Relaxed structures: amorphous Si17Ga6Se77

A learned potential made each cell by melting and quenching, and set its density. DFT then relaxed only the atoms.

A cell of the glass (Ga4Se61Si14), relaxed in r2SCAN-D3:
79
Lattice="13.5858 0 0 0 13.5858 0 0 0 13.5858" pbc="T T T"
Se 9.259 4.029 0.401
Se 11.242 5.452 0.644
Se 6.552 2.72 0.686
Se 3.016 5.684 0.934
Se 5.043 9.233 1.002
Se 11.271 11.894 0.956
Se 11.872 0.451 1.837
Se 3.492 0.853 1.826
Se 8.613 9.272 1.84
Ga 4.251 7.302 2.184
Se 3.805 10.833 2.235
Se 7.118 12.631 2.191
Ga 5.935 1.124 2.317
Se 10.813 8.67 2.456
Si 11.784 4.796 2.738
Se 6.596 6.563 2.741
Si 11.736 10.713 2.807
Se 13.167 3.008 3.13
Se 0.344 10.178 3.225
Si 5.55 11.66 3.47
Se 13.16 6.427 3.594
Se 9.726 4.396 3.722
Ga 7.538 8.687 3.872
Se 2.781 3.925 4.298
Si 0.573 4.568 4.447
Se 3.338 7.718 4.394
Se 6.118 5.055 4.505
Se 5.672 1.532 4.694
Se 11.253 11.835 4.743
Se 4.274 13.245 4.673
Se 6.273 10.261 5.086
Si 3.883 5.714 5.164
Si 13.136 10.643 5.305
Se 8.919 7.579 5.521
Si 10.182 3.861 5.915
Se 10.378 1.614 5.982
Si 7.413 6.15 6.275
Se 12.583 8.822 6.563
Se 0.264 4.293 6.683
Se 1.078 11.634 6.698
Se 11.684 5.166 7.021
Se 8.357 4.362 7.282
Se 4.146 5.471 7.415
Se 5.825 7.144 7.565
Se 11.757 1.323 7.899
Se 2.675 1.675 7.985
Si 0.084 10.109 8.092
Se 9.074 9.86 8.339
Se 6.343 0.973 8.379
Se 8.95 12.212 8.368
Se 1.591 8.913 9.299
Se 5.539 11.085 9.318
Se 1.05 0.793 9.434
Si 4.312 0.898 9.387
Se 12.334 11.336 9.498
Si 7.076 12.746 9.599
Se 10.495 1.22 9.84
Se 11.605 7.609 9.88
Si 10.754 9.76 9.913
Se 3.725 12.381 10.131
Se 10.814 3.492 10.624
Se 0.62 2.697 10.839
Si 0.066 8.085 10.82
Se 4.329 2.328 11.183
Se 4.35 6.75 11.194
Se 0.916 6.065 11.479
Se 7.931 7.478 11.552
Se 8.884 4.227 11.661
Se 7.64 13.29 11.742
Se 7.749 9.859 11.81
Se 10.026 10.298 12.029
Ga 5.986 1.189 12.563
Se 6.193 6.532 12.717
Si 2.64 6.98 12.698
Se 13.406 9.287 12.718
Se 0.592 2.012 13.021
Se 2.176 9.218 13.116
Se 3.693 0.343 13.216
Se 11.814 1.761 13.551

A cell of the glass (Ga6Se62Si13), relaxed in r2SCAN-D3:
81
Lattice="13.6889 0 0 0 13.6889 0 0 0 13.6889" pbc="T T T"
Si 4.422 3.935 0.144
Se 8.438 10.592 0.06
Se 5.338 1.902 0.307
Se 10.873 3.807 0.321
Se 4.892 9.771 0.314
Se 12.79 12.81 0.347
Se 9.574 7.165 0.748
Se 8.921 0.628 0.858
Se 2.325 4.058 1.111
Si 1.03 12.036 1.319
Se 6.878 9.541 1.51
Se 5.622 5.318 1.561
Se 2.674 13.502 1.746
Se 13.568 6.099 2.267
Se 12.751 8.298 2.523
Si 3.633 5.069 2.665
Si 10.615 7.526 2.732
Si 8.784 0.19 3.1
Se 2.658 7.002 3.381
Se 0.624 11.162 3.391
Se 6.751 12.96 3.639
Se 0.106 1.246 3.797
Se 9.517 9.259 3.782
Se 10.62 12.744 3.851
Se 10.598 5.551 3.958
Se 9.104 2.181 4.171
Se 4.203 3.595 4.325
Se 4.772 7.807 4.262
Se 12.905 5.355 4.399
Si 1.058 12.995 4.67
Se 4.145 9.985 4.786
Se 7.95 8.016 5.019
Si 10.565 0.824 5.29
Se 3.246 13.405 5.252
Se 2.166 3.575 5.485
Se 7.306 11.798 5.615
Se 12.565 1.851 5.717
Se 0.248 12.306 6.684
Se 1.154 8.642 6.765
Se 6.376 1.484 6.907
Si 3.263 9.544 6.868
Se 9.057 7.557 7.046
Si 7.759 13.421 7.183
Si 2.362 12.928 7.302
Se 9.996 0.186 7.408
Se 3.218 4.431 7.457
Se 4.329 7.884 8.01
Se 9.607 3.8 8.075
Se 9.37 9.606 8.077
Se 3.595 11.297 8.289
Ga 7.354 2.976 8.494
Se 6.283 5.122 8.541
Si 2.122 7.566 8.54
Se 2.396 1.037 8.683
Se 7.133 10.146 8.705
Se 1.547 5.354 8.805
Se 7.46 12.385 9.275
Se 11.913 6.936 9.387
Ga 9.823 4.364 10.32
Se 0.205 12.383 10.415
Se 1.786 8.695 10.475
Se 7.152 1.9 10.642
Se 12.039 3.34 10.554
Si 2.023 0.055 10.73
Ga 6.218 5.306 10.879
Se 10.132 6.706 10.92
Ga 13.243 8.066 11.106
Se 6.59 7.659 11.544
Se 3.854 12.751 11.609
Se 4.064 4.724 11.732
Se 7.987 3.741 11.847
Se 11.828 9.89 11.829
Se 1.64 1.859 12.076
Si 13.45 11.339 12.405
Se 12.046 2.376 12.634
Se 4.567 7.832 12.665
Se 13.567 6.374 12.77
Ga 11.295 6.097 13.158
Ga 3.378 0.696 13.305
Se 1.492 10.335 13.546
Se 7.522 12.72 13.494

A cell of the glass (Ga4Se62Si14), relaxed in r2SCAN-D3:
80
Lattice="13.646 0 0 0 13.646 0 0 0 13.646" pbc="T T T"
Se 10.429 10.38 0.152
Se 7.153 8.309 0.403
Se 2.756 0.167 0.765
Si 1.446 1.99 1.026
Se 0.537 11.013 1.008
Se 7.911 4.721 1.06
Se 0.365 7.208 1.096
Se 13.108 0.95 1.487
Se 6.16 1.186 1.607
Se 9.674 1.028 1.867
Ga 9.62 3.43 2.058
Se 11.732 4.501 2.095
Si 0.511 9.168 2.296
Se 1.485 3.446 2.821
Ga 7.317 8.15 2.817
Si 12.94 2.772 2.861
Se 5.593 2.991 3.041
Se 5.402 6.76 3
Se 2.464 9.055 3.446
Se 6.763 10.488 3.49
Se 12.237 9.072 3.583
Se 8.798 11.448 3.805
Se 9.326 7.45 3.964
Se 1.914 6.843 4.058
Se 0.393 12.255 4.511
Se 9.015 3.222 4.668
Se 12.296 1.816 4.871
Se 5.252 2.009 5.108
Ga 5.546 6.249 5.234
Si 12.885 10.441 5.219
Se 12.087 5.578 5.401
Se 2.885 1.734 5.53
Si 11.108 3.562 5.677
Se 7.679 4.744 6.004
Si 8.529 6.923 5.996
Se 3.826 11.725 6.056
Se 3.885 4.908 6.22
Se 9.059 11.165 6.207
Se 2.555 6.844 6.372
Si 1.565 11.662 6.386
Se 6.6 7.806 6.747
Se 0.605 9.658 6.913
Se 11.349 10.751 6.893
Si 3.304 0.098 7.009
Se 8.7 13.437 7.075
Si 11.462 5.688 7.598
Se 9.877 7.297 7.828
Se 10.737 3.51 7.91
Se 1.319 13.249 8.002
Se 4.887 0.99 8.385
Se 0.877 4.513 8.375
Se 3.903 9.27 8.775
Se 13.085 6.244 9.094
Se 5.809 12.537 9.092
Se 8.354 13.131 9.327
Se 3.38 7.117 9.482
Se 0.334 2.662 9.715
Se 5.533 6.76 10.523
Se 11.001 12.437 10.628
Ga 3.386 10.404 10.808
Se 1.073 11.104 10.947
Se 8.346 9.753 10.982
Se 2.172 2.428 11.114
Se 8.735 5.905 11.158
Se 5.07 12.145 11.226
Se 6.375 3.321 11.496
Si 9.476 11.4 12.013
Se 10.047 2.816 12.09
Se 5.09 5.209 12.177
Se 10.421 6.994 12.4
Si 8.244 4.151 12.544
Se 11.875 13.575 12.539
Se 0.025 8.061 12.564
Se 8.103 13.158 12.625
Si 1.36 9.891 12.811
Si 9.041 8.737 12.96
Se 3.56 9.411 12.984
Se 1.627 3.608 13.089
Si 9.859 0.88 13.256
Se 4.637 1.303 13.537

A cell of the glass (Ga4Se61Si14), relaxed in r2SCAN-D3:
79
Lattice="13.5858 0 0 0 13.5858 0 0 0 13.5858" pbc="T T T"
Se 11.455 6.766 0.553
Se 4.156 12.401 0.737
Se 0.289 0.003 0.795
Se 7.192 0.376 0.813
Se 13.049 3.42 0.787
Ga 7.943 4.882 1.03
Si 1.627 4.089 1.227
Se 0.966 9.964 1.174
Se 9.224 1.529 1.272
Se 11.013 11.396 1.373
Si 12.621 5.349 1.937
Si 13.252 11.687 1.85
Se 4.633 5.8 2.127
Ga 2.832 11.04 2.235
Se 2.963 2.588 2.254
Se 1.161 6.037 2.389
Se 6.846 6.55 2.402
Se 7.387 10.787 2.641
Ga 1.238 1.025 2.736
Se 8.404 3.108 2.704
Se 9.557 8.01 3.06
Se 3.924 9.283 3.452
Se 5.01 0.187 3.798
Se 11.413 4.886 3.844
Se 2.057 12.657 4.03
Se 13.147 2.021 4.133
Si 8.589 9.719 4.25
Si 5.751 10.334 4.194
Se 13.406 11.822 4.151
Se 12.712 8.47 4.443
Si 10.978 6.988 4.543
Se 9.735 13.15 4.834
Se 5.387 2.155 5.122
Se 10.326 10.893 5.185
Se 5.421 12.185 5.494
Se 6.918 9.033 5.674
Se 0.305 1.552 6.281
Se 0.487 8.144 6.331
Se 10.231 2.558 6.535
Se 9.781 6.808 6.478
Se 6.705 4.411 6.608
Se 2.095 3.021 6.744
Si 9.619 0.434 6.944
Se 4.044 1.76 6.981
Ga 8.193 2.872 7.758
Se 11.457 5.792 7.804
Se 1.89 12.77 7.817
Se 7.635 0.49 7.967
Se 12.977 9.349 8.024
Se 11.277 12.897 8.201
Si 6.412 5.014 8.773
Se 6.287 7.303 8.905
Se 3.614 11.608 9.033
Si 11.996 7.581 9.085
Se 9.247 10.273 9.352
Se 2.832 8.059 9.47
Se 0.732 0.057 9.624
Se 8.16 4.065 9.838
Se 4.375 4.533 9.762
Si 10.451 12.232 10.199
Si 4.545 6.751 10.269
Se 7.025 10.421 10.284
Se 10.223 8.315 10.403
Se 13.271 6.45 10.632
Se 2.488 1.246 10.671
Si 3.876 13.023 10.823
Se 5.81 0.658 10.978
Se 1.259 8.102 11.204
Se 12.269 11.436 11.306
Se 9.42 0.278 11.424
Si 7.386 13.192 12.25
Se 3.435 11.378 12.303
Se 4.991 7.345 12.436
Se 7.246 10.931 12.522
Se 2.622 4.54 12.789
Se 11.165 10.15 12.982
Se 6.352 3.847 13.117
Se 9.861 5.308 13.188
Si 4.674 5.32 13.471

A cell of the glass (Ga6Se62Si13), relaxed in r2SCAN-D3:
81
Lattice="13.6889 0 0 0 13.6889 0 0 0 13.6889" pbc="T T T"
Ga 7.226 5.731 0.124
Se 9.124 7.099 0.639
Se 6.429 9.655 0.674
Se 7.312 3.36 0.767
Se 0.898 3.678 1.319
Si 5.291 4.023 1.4
Se 2.134 0.187 1.514
Se 5.237 6.214 1.513
Si 2.715 2.363 1.555
Ga 10.167 11.977 1.693
Se 4.433 13.22 1.659
Se 9.568 0.627 1.889
Se 4.49 9.626 1.998
Se 12.552 11.809 1.992
Se 7.415 0.077 2.505
Se 10.491 4.232 2.474
Si 9.843 6.432 2.67
Se 4.208 3.002 3.147
Se 8.645 10.719 3.097
Se 11.675 7.672 3.278
Se 4.625 11.596 3.306
Se 11.992 1.542 4.352
Se 8.416 6.985 4.382
Si 11.165 3.665 4.569
Ga 7.28 1.166 4.685
Se 7.608 3.537 4.789
Si 10.237 8.213 4.97
Se 9.899 10.451 5.041
Se 1.65 12.817 5.165
Se 12.873 4.993 5.345
Se 5.079 0.625 5.577
Se 4.443 6.314 5.619
Se 2.533 7.647 5.588
Se 13.323 11.806 5.82
Se 8.854 13.606 5.965
Se 9.483 3.782 6.16
Se 1.514 1.008 6.57
Ga 12.64 1.617 6.63
Se 3.686 4.392 6.707
Se 11.151 7.931 7.048
Se 12.943 3.854 7.414
Se 2.669 9.023 7.497
Si 5.88 0.19 7.637
Se 8.059 0.865 7.931
Se 5.528 11.656 8.037
Se 7.503 7.273 8.107
Si 13.36 12.436 8.079
Se 11.733 0.277 8.375
Si 9.408 8.385 8.514
Se 9.19 10.71 8.479
Se 1.692 13.434 8.607
Se 3.996 4.761 9.006
Se 13.03 10.499 9.216
Se 2.406 7.647 9.342
Se 4.714 1.193 9.358
Se 0.111 7.083 9.373
Si 7.214 11.206 9.52
Se 5.729 3.299 9.661
Se 8.965 3.864 9.738
Se 11.221 4.022 10.226
Ga 8.254 6.181 10.174
Se 10.169 7.65 10.526
Se 2.604 11.103 10.653
Se 6.455 9.502 10.833
Se 7.861 12.953 10.876
Se 0.873 3.462 11.211
Si 0.363 11.059 11.186
Ga 0.401 5.842 11.381
Se 6.395 6.156 11.633
Se 13.246 12.935 12.145
Se 6.016 12.965 12.342
Si 5.545 10.723 12.527
Se 10.991 4.316 12.555
Se 2.375 6.404 12.698
Se 13.541 9.494 12.75
Se 3.282 10.552 12.887
Si 1.957 4.227 13.02
Se 12.278 6.171 12.985
Se 10.079 10.999 13.187
Se 3.93 2.953 13.305
Si 12.293 11.304 13.499

A cell of the glass (Ga4Se61Si14), relaxed in r2SCAN-D3:
79
Lattice="13.5858 0 0 0 13.5858 0 0 0 13.5858" pbc="T T T"
Se 2.871 11.888 0.024
Se 6.172 0.482 0.212
Se 13.165 10.866 0.247
Se 0.816 8.243 0.502
Se 1.981 6.008 0.562
Se 5.598 7.255 0.624
Se 2.754 1.957 0.667
Si 4.003 0.066 0.917
Se 12.317 7.349 1.083
Se 7.376 4.297 1.547
Se 4.56 8.995 1.774
Se 9.265 1.031 2.004
Se 8.863 7.697 2.01
Se 7.45 11.203 2.115
Si 7.265 13.494 2.143
Se 5.617 5.484 2.317
Se 9.413 5.488 2.257
Se 12.329 3.092 2.96
Se 4.163 12.953 3.105
Se 11.002 11.404 3.341
Se 12.566 0.862 3.687
Si 10.445 13.583 3.686
Si 8.884 10.746 3.819
Se 5.994 0.632 3.894
Se 8.781 8.524 4.287
Se 12.027 6.319 4.506
Se 1.869 10.19 4.647
Se 2.589 6.725 4.692
Si 12.173 4.141 5.001
Se 10.166 3.118 5.603
Se 9.288 0.122 5.707
Se 8.229 5.334 5.663
Ga 0.502 6.2 5.832
Se 8.248 11.545 5.847
Se 5.973 6.143 5.858
Se 2.233 12.147 5.982
Si 2.331 8.479 6.086
Se 5.895 8.598 6.226
Se 0.214 3.914 6.503
Se 6.181 2.78 6.942
Se 2.717 1.703 7.19
Se 0.654 7.907 7.498
Se 4.065 8.869 7.593
Se 11.933 10.609 7.601
Si 5.712 4.815 7.847
Se 12.784 0.844 7.917
Si 8.962 5.278 7.885
Se 5.266 12.891 7.872
Se 10 3.235 7.976
Si 4.707 1.474 8.173
Se 10.445 6.977 8.243
Se 1.703 11.484 8.159
Se 3.59 5.193 8.51
Si 13.161 12.3 8.516
Se 9.893 11.034 8.645
Ga 1.26 1.433 9.068
Se 7.23 5.574 9.347
Se 7.083 12.574 9.395
Se 6.687 10.381 10.163
Se 4.911 1.981 10.385
Si 3.63 3.865 10.385
Si 11.002 6.474 10.405
Se 11.405 4.228 10.516
Se 1.371 3.512 10.62
Se 10.532 11.582 10.838
Se 12.958 12.26 10.838
Se 1.826 13.476 10.835
Se 12.773 7.826 10.945
Se 3.401 8.507 11.603
Se 9.477 7.149 12.015
Se 4.776 4.842 12.079
Ga 1.277 1.672 12.394
Se 6.696 10.465 12.493
Si 11.409 8.129 12.734
Se 12.495 1.751 12.908
Se 11.97 4.006 12.885
Si 3.664 6.677 12.873
Ga 4.412 10.101 13.179
Se 10.99 10.358 13.354
